Relaxed structures: Cu2SiS2Se

In Cu2SiS2Se, every Si atom was replaced by Ge or Sn. Each began in the structure of Cu2SiS2Se, and the atoms and the lattice relaxed within its symmetry.

Cu2GeS2Se (Imm2), held on the lattice of Cu2SiS2Se, relaxed in r2SCAN (VASP):
{"group": "Imm2", "cell": {"a": 3.744, "b": 11.052, "c": 5.37}, "sites": [["Cu", "4d", 0, 0.3238, 0.001], ["Ge", "2a", 0, 0, 0.0567], ["S", "4d", 0, 0.1692, 0.2726], ["Se", "2b", 0, 0.5, 0.2675]]}

Cu2GeS2Se (Imm2), held on the lattice of Cu2SiS2Se, relaxed in PBEsol (VASP):
{"group": "Imm2", "cell": {"a": 3.74, "b": 10.982, "c": 5.312}, "sites": [["Cu", "4d", 0, 0.3241, 0.9999], ["Ge", "2a", 0, 0, 0.0571], ["S", "4d", 0, 0.1711, 0.2754], ["Se", "2b", 0, 0.5, 0.2638]]}
